Relaxed structures from a DFT study of interstitial H in amorphous Ga-Zn oxide (Ga:Zn = 2:1)

They can include metastable forms and reference structures, such as a clean host or a free molecule. Learned potentials proposed many of the starting structures, and made any amorphous part.

A periodic cell (Ga48HO96Zn24, charge +1), relaxed in r2SCAN:
169
Lattice="12.8389 0 0 0 12.8389 0 0 0 12.8389" pbc="T T T"
O 11.306 10.738 0.034
O 1.462 4.012 0.075
Zn 9.307 7.841 0.11
Zn 4.401 8.18 0.236
Ga 12.471 4.036 0.336
O 0.595 12.594 0.258
O 11.839 2.256 0.455
O 5.245 12.258 0.53
O 4.789 6.313 0.597
O 5.841 9.515 0.58
O 6.944 4.602 0.79
Ga 10.112 1.425 0.887
Zn 3.41 11.304 0.92
O 9.279 12.521 0.876
Zn 2.773 2.815 0.95
O 7.755 7.618 1.32
O 3.189 9.223 1.332
Ga 7.267 2.847 1.35
O 10.809 8.097 1.408
Ga 12.803 0.984 1.451
Ga 11.952 6.674 1.52
Ga 11.38 9.863 1.645
O 9.052 2.705 1.687
Ga 1.422 8.83 1.656
O 11.691 4.86 1.839
Ga 7.407 5.949 2.004
Ga 6.942 9.116 2.001
O 1.382 1.906 2.124
O 3.958 3.796 2.19
Ga 4.42 5.598 2.218
O 0.79 7.138 2.215
O 7.409 10.889 2.327
O 11.226 0.748 2.44
O 0.257 10.123 2.359
Zn 5.793 11.993 2.498
Ga 8.991 11.793 2.555
Zn 10.159 3.992 2.713
O 8.995 5.576 2.838
O 3.877 11.499 2.845
O 6.426 2.364 2.943
O 10.25 10.535 2.923
O 6.01 5.832 3.174
Zn 3.949 9.48 3.18
O 3.372 6.528 3.358
Ga 1.627 6.093 3.53
O 5.748 8.882 3.454
Ga 4.793 2.967 3.634
Ga 1.763 2.484 3.788
O 8.762 0.294 3.857
O 2.214 9.217 3.936
O 1.344 4.325 3.992
Ga 10.503 1.155 4.129
O 3.451 1.698 4.059
Ga 0.91 10.541 4.101
O 5.733 0.03 4.21
Ga 9.244 6.722 4.239
O 8.475 8.418 4.204
Ga 7.138 1.204 4.317
O 10.197 2.934 4.326
Ga 3.591 12.648 4.333
O 10.947 7.419 4.364
O 1.631 12.219 4.411
Zn 10.344 9.444 4.544
Zn 5.097 6.022 4.882
Ga 6.844 8.81 4.934
O 4.898 4.057 5.102
O 0.97 6.718 5.145
O 12.256 10.034 5.114
O 0.722 2.243 5.279
O 11.388 0.255 5.421
H 8.941 11.413 5.433
Zn 2.371 8.088 5.504
Zn 8.902 3.58 5.603
Ga 12.042 6.653 5.582
Zn 0.451 0.376 5.656
O 7.338 2.379 5.689
O 8.852 5.631 5.692
Ga 0.596 4.023 5.753
O 6.476 7.317 6.045
O 6.789 10.303 6
O 9.488 10.804 5.954
O 11.795 4.887 6.097
O 3.795 6.89 6.109
O 3.905 12.14 6.143
Zn 5.776 3.283 6.602
O 1.627 9.362 6.738
Zn 11.032 11.803 6.735
Ga 12.695 9.316 6.758
Ga 5.379 11.183 6.827
Ga 7.997 6.632 6.986
O 1.822 4.344 7.062
O 11.973 7.629 7.156
Ga 3.146 5.626 7.265
Zn 5.072 7.947 7.283
O 8.998 8.17 7.319
Zn 8.253 9.997 7.31
O 1.156 12.781 7.416
O 9.571 3.38 7.457
O 4.536 9.714 7.523
Ga 2.986 0.001 7.63
Ga 10.868 4.613 7.79
O 11.498 10.173 7.804
O 4.353 4.4 7.917
O 3.721 1.604 8.034
Zn 2.701 9.894 8.131
O 5.998 12.343 8.126
Ga 10.544 7.848 8.332
O 6.52 2.959 8.412
O 7.503 5.613 8.391
Zn 2.825 3.195 8.469
O 2.227 6.606 8.552
O 11.486 12.561 8.562
Ga 8.335 2.863 8.716
O 12.405 4.272 8.682
Zn 5.48 1.339 8.783
O 10.167 6.07 8.807
O 4.895 6.97 8.939
Zn 5.814 4.837 9.056
Ga 0.816 5.56 9.127
O 7.877 10.489 9.137
O 2.849 11.676 9.08
Ga 0.51 12.576 9.142
O 8.509 1.123 9.384
Ga 11.316 10.667 9.589
Ga 10.241 0.558 9.675
O 10.432 8.98 9.824
Ga 6.599 11.752 9.783
O 11.15 2.115 9.877
Zn 0.132 2.774 9.873
O 2.578 9.141 9.934
O 1.784 4.061 9.953
Ga 8.535 5.861 10.023
O 12.62 6.821 10.041
Ga 3.31 7.446 9.977
O 7.782 7.744 10.042
O 1.103 1.119 10.168
O 8.809 3.959 10.202
Ga 8.654 9.32 10.333
Ga 6.056 7.369 10.352
O 0.124 11.103 10.354
O 5.796 0.674 10.583
Ga 3.445 10.663 10.563
O 10.157 11.77 10.601
O 6.488 5.578 10.845
O 5.293 10.757 10.751
Ga 10.184 3.095 11.089
Ga 11.351 6.093 11.175
O 4.677 8.083 11.219
O 2.412 6.512 11.332
Zn 7.714 1.081 11.365
O 11.523 4.254 11.541
O 9.6 6.464 11.54
Ga 2.539 4.692 11.563
Zn 0.831 7.638 11.596
O 7.604 11.852 11.566
Zn 1.932 0.481 11.78
O 4.211 4.004 11.777
O 9.472 1.672 11.974
O 2.576 11.375 12.018
O 8.801 9.588 12.153
Ga 5.075 1.012 12.297
Ga 0.301 10.938 12.257
Ga 9.529 11.326 12.291
Ga 5.594 5.001 12.367
Ga 6.194 10.962 12.402
O 12.474 6.396 12.627
O 3.358 1.397 12.65
O 0.755 9.173 12.735
O 6.574 1.957 12.774

A periodic cell (Ga48HO96Zn24, charge +1), relaxed in HSE06:
169
Lattice="12.8389 0 0 0 12.8389 0 0 0 12.8389" pbc="T T T"
O 11.315 10.735 0.035
O 1.452 4.009 0.07
Zn 9.307 7.842 0.117
Zn 4.417 8.18 0.238
Ga 12.467 4.027 0.344
O 0.595 12.594 0.258
O 11.836 2.253 0.46
O 5.241 12.254 0.531
O 4.786 6.31 0.606
O 5.855 9.516 0.577
O 6.933 4.604 0.794
Ga 10.11 1.423 0.884
Zn 2.772 2.812 0.944
Zn 3.413 11.304 0.919
O 9.294 12.513 0.868
Ga 7.264 2.85 1.346
O 7.759 7.622 1.337
O 3.188 9.225 1.331
Ga 12.802 0.983 1.447
O 10.826 8.097 1.403
Ga 11.965 6.676 1.516
Ga 1.423 8.83 1.639
Ga 11.39 9.861 1.642
O 9.049 2.707 1.672
O 11.691 4.867 1.831
Ga 7.398 5.951 2.006
Ga 6.943 9.122 2.003
O 1.373 1.907 2.127
O 3.959 3.788 2.193
Ga 4.418 5.586 2.218
O 0.799 7.142 2.21
O 7.416 10.893 2.317
O 11.227 0.749 2.432
O 0.266 10.115 2.355
Ga 8.998 11.791 2.545
Zn 5.795 11.991 2.508
Zn 10.148 3.999 2.702
O 8.979 5.578 2.846
O 6.431 2.367 2.938
O 10.25 10.529 2.91
O 3.881 11.506 2.853
O 6.002 5.838 3.169
Zn 3.946 9.491 3.179
O 3.368 6.502 3.361
Ga 1.623 6.094 3.531
O 5.756 8.9 3.455
Ga 4.795 2.954 3.628
O 8.77 0.296 3.84
Ga 1.763 2.491 3.783
O 3.446 1.696 4.05
O 1.336 4.327 3.988
O 2.224 9.218 3.954
Ga 10.509 1.156 4.119
Ga 0.915 10.531 4.098
O 5.74 0.048 4.206
Ga 9.237 6.72 4.244
O 8.475 8.415 4.222
Ga 7.151 1.206 4.306
O 10.203 2.932 4.312
Ga 3.583 12.65 4.336
O 10.938 7.405 4.369
O 1.633 12.206 4.417
Zn 10.344 9.444 4.538
Zn 5.075 6.007 4.876
Ga 6.842 8.811 4.937
O 4.915 4.039 5.093
O 0.956 6.715 5.136
O 12.263 10.02 5.099
O 0.734 2.252 5.277
O 11.394 0.266 5.413
H 8.929 11.409 5.44
Zn 2.352 8.082 5.519
Zn 8.924 3.573 5.606
Ga 12.036 6.657 5.587
Zn 0.46 0.385 5.656
O 7.358 2.372 5.677
O 8.84 5.632 5.693
Ga 0.605 4.028 5.751
O 6.471 7.32 6.041
O 6.782 10.302 6.003
O 9.483 10.816 5.963
O 11.809 4.894 6.111
O 3.783 6.878 6.112
O 3.913 12.162 6.147
Zn 5.798 3.268 6.587
Zn 11.005 11.845 6.744
O 1.605 9.337 6.762
Ga 12.679 9.334 6.754
Ga 5.374 11.185 6.828
Ga 7.986 6.631 6.98
O 1.834 4.34 7.053
O 11.941 7.656 7.142
Ga 3.147 5.624 7.278
Zn 5.06 7.941 7.274
O 8.977 8.165 7.331
Zn 8.245 9.999 7.311
O 1.159 12.788 7.424
O 9.58 3.384 7.466
O 4.523 9.711 7.483
Ga 2.987 0.004 7.639
Ga 10.882 4.608 7.797
O 11.525 10.23 7.799
O 4.359 4.404 7.918
O 3.725 1.594 8.062
Zn 2.704 9.891 8.127
O 6.003 12.327 8.135
Ga 10.525 7.835 8.324
O 6.532 2.952 8.402
O 7.502 5.627 8.396
Zn 2.836 3.199 8.458
O 2.228 6.595 8.562
O 11.471 12.598 8.569
Ga 8.343 2.867 8.72
O 12.416 4.274 8.687
Zn 5.491 1.327 8.792
O 10.166 6.063 8.796
O 4.891 6.979 8.937
Zn 5.826 4.824 9.051
Ga 0.823 5.556 9.147
O 7.867 10.476 9.145
O 2.871 11.666 9.069
Ga 0.483 12.594 9.135
O 8.516 1.136 9.393
Ga 11.312 10.676 9.582
Ga 10.239 0.573 9.697
O 10.426 8.993 9.789
Ga 6.591 11.734 9.791
O 11.146 2.128 9.896
Zn 0.131 2.774 9.879
O 2.593 9.139 9.934
O 1.787 4.059 9.958
Ga 8.545 5.866 10.017
O 12.614 6.809 10.045
Ga 3.316 7.446 9.981
O 7.78 7.735 10.062
O 1.096 1.115 10.166
O 8.808 3.967 10.202
Ga 6.055 7.352 10.345
Ga 8.655 9.311 10.329
O 0.114 11.119 10.348
O 5.799 0.662 10.594
Ga 3.439 10.667 10.558
O 10.159 11.774 10.6
O 6.471 5.567 10.845
O 5.284 10.754 10.76
Ga 10.174 3.104 11.098
Ga 11.355 6.09 11.188
O 4.685 8.064 11.221
O 2.409 6.507 11.323
Zn 7.713 1.067 11.374
O 9.608 6.472 11.53
O 11.504 4.26 11.567
Ga 2.532 4.691 11.567
Zn 0.831 7.638 11.589
O 7.6 11.837 11.567
Zn 1.934 0.476 11.775
O 4.198 4.011 11.803
O 9.473 1.673 11.974
O 2.575 11.374 12.013
O 8.825 9.584 12.14
Ga 0.3 10.944 12.25
Ga 5.077 1.007 12.301
Ga 9.541 11.317 12.287
Ga 5.586 5.006 12.37
Ga 6.187 10.965 12.403
O 3.363 1.395 12.642
O 12.479 6.405 12.627
O 0.763 9.182 12.724
O 6.574 1.945 12.783

A periodic cell (Ga48HO96Zn24, charge +1), relaxed in r2SCAN:
169
Lattice="12.8389 0 0 0 12.8389 0 0 0 12.8389" pbc="T T T"
O 1.448 4.026 0.074
Zn 9.28 7.822 0.071
Zn 4.37 8.197 0.242
O 11.22 10.778 0.196
Ga 12.451 3.944 0.284
O 11.86 2.159 0.397
O 5.225 12.283 0.535
O 0.737 12.503 0.469
O 4.782 6.333 0.618
O 5.818 9.539 0.591
O 6.928 4.615 0.79
Ga 10.087 1.419 0.867
Zn 3.352 11.33 0.914
O 9.197 12.538 0.907
Zn 2.708 2.824 1.001
Ga 7.252 2.856 1.34
O 7.71 7.625 1.275
O 3.143 9.243 1.307
Ga 11.91 6.641 1.444
O 10.737 8.05 1.435
Ga 12.796 0.953 1.5
O 9.03 2.688 1.703
Ga 11.283 9.808 1.74
O 11.666 4.819 1.759
Ga 1.383 8.854 1.759
Ga 7.373 5.97 1.994
Ga 6.919 9.114 2.011
O 1.307 1.972 2.181
O 3.916 3.837 2.199
Ga 4.374 5.644 2.243
O 0.708 7.128 2.197
O 11.179 0.762 2.422
O 7.38 10.883 2.37
O 0.136 10.101 2.464
Zn 5.769 12.003 2.474
Ga 8.954 11.808 2.586
Zn 10.127 4.014 2.669
O 8.98 5.601 2.805
O 3.845 11.519 2.831
O 6.403 2.388 2.939
O 10.184 10.532 3.014
Zn 3.922 9.516 3.13
O 5.98 5.856 3.18
O 3.278 6.585 3.331
Ga 1.544 6.084 3.487
O 5.695 8.883 3.453
Ga 4.77 2.99 3.619
Ga 1.74 2.508 3.844
O 2.124 9.239 3.802
O 8.731 0.328 3.873
O 1.307 4.348 4.02
Ga 10.455 1.234 4.083
O 3.434 1.719 4.061
O 8.387 8.376 4.132
Ga 0.868 10.608 4.15
O 5.699 0.041 4.188
Ga 9.208 6.709 4.232
Ga 7.097 1.22 4.315
O 10.17 3.009 4.316
Ga 3.593 12.667 4.319
O 10.885 7.479 4.446
O 1.627 12.269 4.434
Zn 10.256 9.38 4.578
Zn 5.179 5.991 4.937
Ga 6.8 8.806 4.926
O 4.867 4.058 5.102
O 0.939 6.749 5.12
O 11.419 0.387 5.337
Zn 2.451 8.027 5.304
O 12.236 10.288 5.337
O 0.753 2.318 5.373
H 8.853 11.25 5.413
Zn 8.833 3.578 5.587
Zn 0.458 0.445 5.713
O 7.274 2.38 5.702
O 8.783 5.611 5.662
Ga 12.049 6.796 5.655
Ga 0.573 4.104 5.786
O 9.459 10.68 5.912
O 6.793 10.306 5.986
O 3.821 6.882 6.093
O 6.463 7.312 6.051
O 3.914 12.113 6.124
O 11.802 5.023 6.18
Zn 11.015 11.785 6.427
O 1.834 9.338 6.539
Zn 5.692 3.258 6.627
Ga 5.396 11.188 6.837
Ga 0.087 9.5 6.883
Ga 7.98 6.609 6.985
O 11.952 7.924 7.141
O 1.735 4.456 7.155
Ga 3.14 5.672 7.284
Zn 5.071 7.939 7.302
O 8.995 8.139 7.273
Zn 8.233 9.972 7.337
O 9.53 3.346 7.426
O 1.183 0.119 7.458
Ga 3.011 0.069 7.555
O 4.64 9.721 7.625
Ga 10.855 4.537 7.798
O 4.338 4.422 7.896
O 3.789 1.65 7.954
Zn 2.762 9.77 8.076
O 5.971 12.367 8.131
Ga 10.523 7.78 8.307
O 12.827 10.547 8.334
O 10.73 12.06 8.268
O 6.476 3.005 8.434
O 7.503 5.605 8.401
Zn 2.865 3.194 8.506
O 2.233 6.591 8.607
Ga 8.287 2.875 8.702
O 12.369 4.082 8.694
Zn 5.502 1.357 8.819
O 10.185 6.029 8.771
O 4.914 6.956 8.96
O 2.824 11.638 9.014
Zn 5.781 4.878 9.075
Ga 0.829 5.407 9.067
O 7.856 10.529 9.122
Ga 0.931 12.131 9.171
O 8.338 1.13 9.403
Ga 10.019 0.387 9.488
Zn 0.11 2.45 9.646
O 10.446 9.135 9.563
Ga 11.377 10.782 9.559
O 11.075 1.869 9.742
Ga 6.588 11.774 9.784
O 1.798 3.989 9.948
O 2.601 9.129 9.905
Ga 8.505 5.835 10.045
O 12.632 6.696 9.969
Ga 3.305 7.413 10.014
O 7.816 7.793 9.994
O 1.157 0.931 10.106
O 8.868 3.936 10.154
Ga 6.091 7.428 10.349
Ga 8.699 9.381 10.282
Ga 3.484 10.623 10.549
O 5.72 0.654 10.608
O 0.022 11.276 10.64
O 5.319 10.718 10.722
O 10.156 11.79 10.68
O 6.548 5.633 10.864
Ga 10.23 2.957 10.974
Ga 11.351 5.993 11.099
O 4.682 8.071 11.229
Zn 7.669 1.092 11.4
O 2.398 6.516 11.383
O 11.502 4.165 11.499
Ga 2.523 4.678 11.546
O 9.618 6.471 11.479
Zn 0.803 7.631 11.612
O 7.576 11.856 11.577
O 4.243 4.077 11.659
Zn 1.894 0.445 11.805
O 9.417 1.699 11.99
O 2.684 11.419 11.968
O 8.852 9.575 12.1
Ga 5.014 1.034 12.313
Ga 9.492 11.347 12.323
Ga 5.592 5.045 12.362
Ga 0.175 10.937 12.435
Ga 6.151 10.981 12.399
O 12.416 6.405 12.557
O 3.302 1.448 12.664
O 6.521 1.983 12.773
O 0.697 9.169 12.813

A periodic cell (Ga48HO96Zn24, charge +1), relaxed in HSE06:
169
Lattice="12.8389 0 0 0 12.8389 0 0 0 12.8389" pbc="T T T"
O 1.441 4.018 0.066
Zn 9.283 7.83 0.084
Zn 4.385 8.194 0.244
O 11.228 10.76 0.192
Ga 12.448 3.953 0.288
O 11.852 2.173 0.405
O 0.706 12.507 0.44
O 5.219 12.279 0.535
O 4.777 6.325 0.619
O 5.829 9.539 0.589
O 6.921 4.618 0.796
Ga 10.085 1.425 0.869
Zn 3.364 11.321 0.912
O 9.218 12.534 0.903
Zn 2.709 2.816 0.988
Ga 7.248 2.86 1.34
O 7.716 7.632 1.295
O 3.147 9.242 1.312
O 10.757 8.05 1.435
Ga 12.792 0.957 1.483
Ga 11.924 6.642 1.452
O 9.025 2.693 1.697
Ga 11.298 9.806 1.739
O 11.667 4.826 1.762
Ga 1.389 8.852 1.753
Ga 7.371 5.973 1.999
Ga 6.92 9.123 2.013
O 1.312 1.953 2.172
O 3.92 3.823 2.197
Ga 4.377 5.627 2.236
O 0.721 7.129 2.199
O 11.185 0.769 2.415
O 7.39 10.89 2.357
O 0.151 10.095 2.46
Zn 5.774 12.003 2.482
Ga 8.965 11.806 2.58
Zn 10.12 4.021 2.667
O 8.97 5.606 2.819
O 3.855 11.522 2.84
O 6.407 2.39 2.938
O 10.188 10.526 3.001
Zn 3.924 9.523 3.134
O 5.974 5.864 3.171
O 3.284 6.553 3.332
Ga 1.549 6.081 3.488
O 5.709 8.904 3.46
Ga 4.771 2.979 3.615
Ga 1.738 2.51 3.826
O 2.134 9.233 3.816
O 8.742 0.33 3.859
O 1.3 4.345 4.003
Ga 10.468 1.231 4.077
O 3.428 1.718 4.057
Ga 0.874 10.595 4.147
O 5.707 0.06 4.184
Ga 9.209 6.716 4.241
O 8.397 8.38 4.154
Ga 7.112 1.225 4.306
O 10.178 3.001 4.308
Ga 3.593 12.668 4.322
O 1.638 12.249 4.438
O 10.887 7.469 4.456
Zn 10.283 9.389 4.579
Zn 5.156 5.989 4.923
Ga 6.809 8.812 4.931
O 4.888 4.048 5.089
O 0.933 6.735 5.115
O 11.427 0.379 5.33
O 0.737 2.318 5.339
Zn 2.426 8.022 5.326
O 12.243 10.266 5.314
H 8.852 11.233 5.413
Zn 8.859 3.578 5.594
Zn 0.473 0.445 5.703
O 7.298 2.377 5.69
O 8.783 5.619 5.667
Ga 12.05 6.792 5.662
Ga 0.578 4.098 5.772
O 9.464 10.683 5.916
O 6.462 7.318 6.046
O 6.799 10.313 5.988
O 3.809 6.874 6.097
O 3.928 12.131 6.129
O 11.817 5.022 6.187
Zn 10.975 11.828 6.453
Zn 5.719 3.256 6.611
O 1.806 9.318 6.567
Ga 5.402 11.192 6.835
Ga 0.064 9.51 6.877
Ga 7.975 6.615 6.98
O 1.766 4.418 7.116
O 11.936 7.932 7.138
Ga 3.134 5.657 7.28
Zn 5.064 7.927 7.296
O 8.977 8.143 7.29
Zn 8.233 9.985 7.345
O 9.543 3.364 7.44
O 1.198 0.134 7.453
Ga 3.019 0.07 7.562
O 4.637 9.717 7.587
Ga 10.87 4.55 7.806
O 4.347 4.427 7.888
O 3.797 1.634 7.993
Zn 2.775 9.776 8.067
O 5.975 12.353 8.142
Ga 10.51 7.79 8.302
O 12.763 10.613 8.278
O 10.663 12.079 8.287
O 6.49 3.007 8.421
O 7.504 5.626 8.406
Zn 2.87 3.2 8.478
O 2.227 6.567 8.604
Ga 8.296 2.892 8.709
O 12.386 4.099 8.695
Zn 5.524 1.355 8.827
O 10.19 6.04 8.766
O 4.905 6.961 8.961
O 2.81 11.63 9.009
Zn 5.791 4.875 9.064
Ga 0.831 5.411 9.109
O 7.842 10.517 9.137
Ga 0.921 12.129 9.153
O 8.337 1.158 9.42
Ga 10.008 0.412 9.518
Zn 0.1 2.449 9.649
O 10.432 9.15 9.551
Ga 11.351 10.802 9.553
O 11.06 1.894 9.751
Ga 6.575 11.761 9.796
O 1.805 3.982 9.947
O 2.611 9.121 9.892
Ga 8.509 5.85 10.044
O 12.628 6.695 9.989
Ga 3.303 7.407 10.008
O 7.804 7.788 10.02
O 1.122 0.911 10.104
O 8.866 3.955 10.159
Ga 6.08 7.412 10.35
Ga 8.691 9.371 10.286
Ga 3.467 10.619 10.549
O 5.725 0.647 10.616
O 0.025 11.23 10.613
O 5.298 10.722 10.731
O 10.171 11.819 10.703
O 6.532 5.625 10.864
Ga 10.217 2.974 10.986
Ga 11.348 5.999 11.118
O 4.676 8.062 11.227
Zn 7.667 1.083 11.413
O 2.393 6.5 11.362
O 11.489 4.175 11.512
Ga 2.523 4.667 11.545
O 9.62 6.483 11.477
Zn 0.804 7.623 11.62
O 7.569 11.844 11.579
O 4.236 4.07 11.691
Zn 1.891 0.435 11.795
O 9.414 1.712 11.996
O 2.673 11.406 11.97
O 8.867 9.577 12.095
Ga 5.014 1.028 12.313
Ga 9.506 11.34 12.328
Ga 5.588 5.043 12.365
Ga 0.172 10.929 12.415
Ga 6.143 10.983 12.399
O 3.303 1.438 12.649
O 12.42 6.398 12.568
O 6.517 1.971 12.788
O 0.707 9.169 12.811

A periodic cell (Ga48HO96Zn24, charge +1), relaxed in r2SCAN:
169
Lattice="12.8389 0 0 0 12.8389 0 0 0 12.8389" pbc="T T T"
O 1.447 3.999 0.074
Zn 9.301 7.828 0.091
O 11.248 10.728 0.15
Ga 12.45 3.958 0.297
Zn 4.407 8.18 0.257
O 11.842 2.175 0.42
O 0.651 12.509 0.389
O 5.208 12.257 0.545
O 4.776 6.307 0.606
O 5.851 9.512 0.609
O 6.937 4.599 0.791
Ga 10.084 1.426 0.892
Zn 3.356 11.319 0.916
O 9.223 12.534 0.923
Zn 2.712 2.807 1
O 7.731 7.609 1.282
O 3.167 9.233 1.306
Ga 7.247 2.845 1.366
O 10.773 8.044 1.438
Ga 12.783 0.944 1.488
Ga 11.928 6.624 1.474
O 9.021 2.677 1.748
Ga 1.405 8.829 1.694
Ga 11.33 9.805 1.716
O 11.672 4.807 1.794
Ga 7.397 5.951 1.998
Ga 6.957 9.099 2.039
O 1.321 1.926 2.171
O 3.924 3.809 2.198
Ga 4.392 5.613 2.233
O 0.742 7.12 2.199
O 11.188 0.758 2.448
O 0.202 10.098 2.402
O 7.404 10.881 2.363
Zn 5.782 11.978 2.49
Ga 8.98 11.798 2.603
Zn 10.14 3.991 2.714
O 8.996 5.586 2.825
O 3.856 11.507 2.835
O 6.402 2.374 2.963
O 10.224 10.523 2.985
Zn 3.947 9.499 3.138
O 5.995 5.84 3.17
O 3.321 6.554 3.346
Ga 1.578 6.093 3.509
O 5.725 8.894 3.476
Ga 4.768 2.979 3.637
Ga 1.734 2.502 3.826
O 2.175 9.22 3.836
O 8.75 0.305 3.903
O 1.316 4.347 4.012
Ga 10.485 1.195 4.13
O 3.428 1.712 4.08
O 8.408 8.387 4.111
Ga 0.906 10.577 4.103
O 5.709 0.027 4.2
Ga 9.22 6.721 4.236
Ga 7.111 1.206 4.332
Ga 3.604 12.656 4.323
O 10.19 2.973 4.358
O 10.909 7.459 4.441
O 1.65 12.24 4.428
Zn 10.379 9.398 4.569
Zn 5.151 6.015 4.907
Ga 6.846 8.833 4.945
O 4.863 4.07 5.101
O 0.96 6.745 5.143
O 12.293 10.146 5.216
O 0.696 2.304 5.32
O 11.451 0.295 5.355
Zn 2.441 8.053 5.359
H 9.005 11.263 5.416
Zn 8.836 3.579 5.599
Zn 0.496 0.421 5.691
O 7.277 2.378 5.711
O 8.799 5.621 5.672
Ga 12.064 6.8 5.669
Ga 0.562 4.087 5.771
O 9.565 10.653 5.921
O 6.472 7.324 6.04
O 6.856 10.347 5.988
O 3.817 6.891 6.104
O 3.932 12.107 6.132
O 11.807 5.026 6.187
Zn 5.69 3.271 6.622
O 1.813 9.325 6.633
Zn 11.068 11.814 6.595
Ga 5.441 11.203 6.824
Ga 0.06 9.515 6.851
Ga 7.98 6.623 6.983
O 1.744 4.412 7.128
O 11.949 7.934 7.162
Ga 3.118 5.659 7.262
Zn 5.091 7.927 7.301
O 8.975 8.162 7.291
O 9.522 3.369 7.446
Zn 8.303 10.055 7.355
O 1.228 0.194 7.455
Ga 3.053 0.074 7.568
O 4.689 9.723 7.598
Ga 10.851 4.559 7.803
O 4.326 4.432 7.891
O 3.819 1.653 7.981
O 12.525 10.84 8.036
Zn 2.843 9.786 8.081
O 5.959 12.372 8.151
Ga 10.502 7.802 8.307
O 10.325 12.036 8.308
O 6.466 3.037 8.429
O 7.503 5.621 8.404
Zn 2.859 3.19 8.484
O 2.217 6.569 8.598
Ga 8.27 2.932 8.725
O 12.363 4.097 8.701
Zn 5.538 1.377 8.845
O 10.186 6.05 8.783
O 4.905 6.961 8.965
O 2.793 11.634 9.02
Zn 5.771 4.899 9.06
Ga 0.825 5.401 9.093
Ga 0.906 12.159 9.125
O 7.805 10.504 9.153
O 8.261 1.206 9.472
Ga 11.258 10.851 9.522
Ga 9.924 0.444 9.562
O 10.418 9.162 9.566
O 11.027 1.9 9.739
Zn 0.076 2.466 9.664
Ga 6.547 11.765 9.809
O 1.791 3.962 9.948
O 2.589 9.117 9.892
O 12.633 6.693 9.995
Ga 3.292 7.4 10.006
O 7.799 7.776 10.031
O 1.066 0.907 10.128
Ga 8.504 5.861 10.053
O 8.858 3.974 10.181
Ga 8.667 9.367 10.3
Ga 6.068 7.418 10.37
O 0.039 11.117 10.493
O 5.689 0.641 10.627
Ga 3.443 10.608 10.577
O 5.276 10.722 10.757
O 10.223 11.893 10.773
O 6.521 5.622 10.867
Ga 10.205 2.979 11.001
Ga 11.35 5.99 11.122
O 4.658 8.078 11.233
Zn 7.641 1.095 11.444
O 2.4 6.478 11.364
O 11.505 4.16 11.503
Ga 2.528 4.643 11.546
O 9.626 6.486 11.493
Zn 0.802 7.591 11.602
O 7.567 11.852 11.589
O 4.237 4.023 11.698
Zn 1.861 0.45 11.806
O 9.391 1.73 12.024
O 2.605 11.385 11.987
O 8.851 9.578 12.112
Ga 4.995 1.013 12.329
Ga 0.191 10.908 12.34
Ga 5.592 5.01 12.365
Ga 6.157 10.962 12.42
Ga 9.509 11.338 12.351
O 12.434 6.355 12.585
O 3.279 1.407 12.675
O 6.494 1.964 12.813
O 0.719 9.141 12.761
